Relaxed crystal structures

ThTiO4 (I41/amd), relaxed in r2SCAN+rVV10:
{"group": "I4_1/amd", "origin": 2, "cell": {"a": 7.298, "c": 6.67}, "sites": [["Th", "4a", 0, 0.75, 0.125], ["Ti", "4b", 0, 0.25, 0.375], ["O", "16h", 0, 0.0666, 0.1917]]}

Sr3Al2O6 (R-3), relaxed in r2SCAN+rVV10:
{"group": "R-3", "cell": {"a": 11.192, "c": 13.893}, "sites": [["Sr", "3a", 0, 0, 0], ["Sr", "6c", 0, 0, 0.2456], ["Sr", "9e", 0.5, 0, 0], ["Sr", "9d", 0.5, 0, 0.5], ["Al", "18f", 0.1578, 0.8508, 0.562], ["O", "18f", 0.264, 0.0115, 0.508], ["O", "18f", 0.1069, 0.8795, 0.6746], ["O", "18f", 0.2542, 0.7703, 0.5419]]}
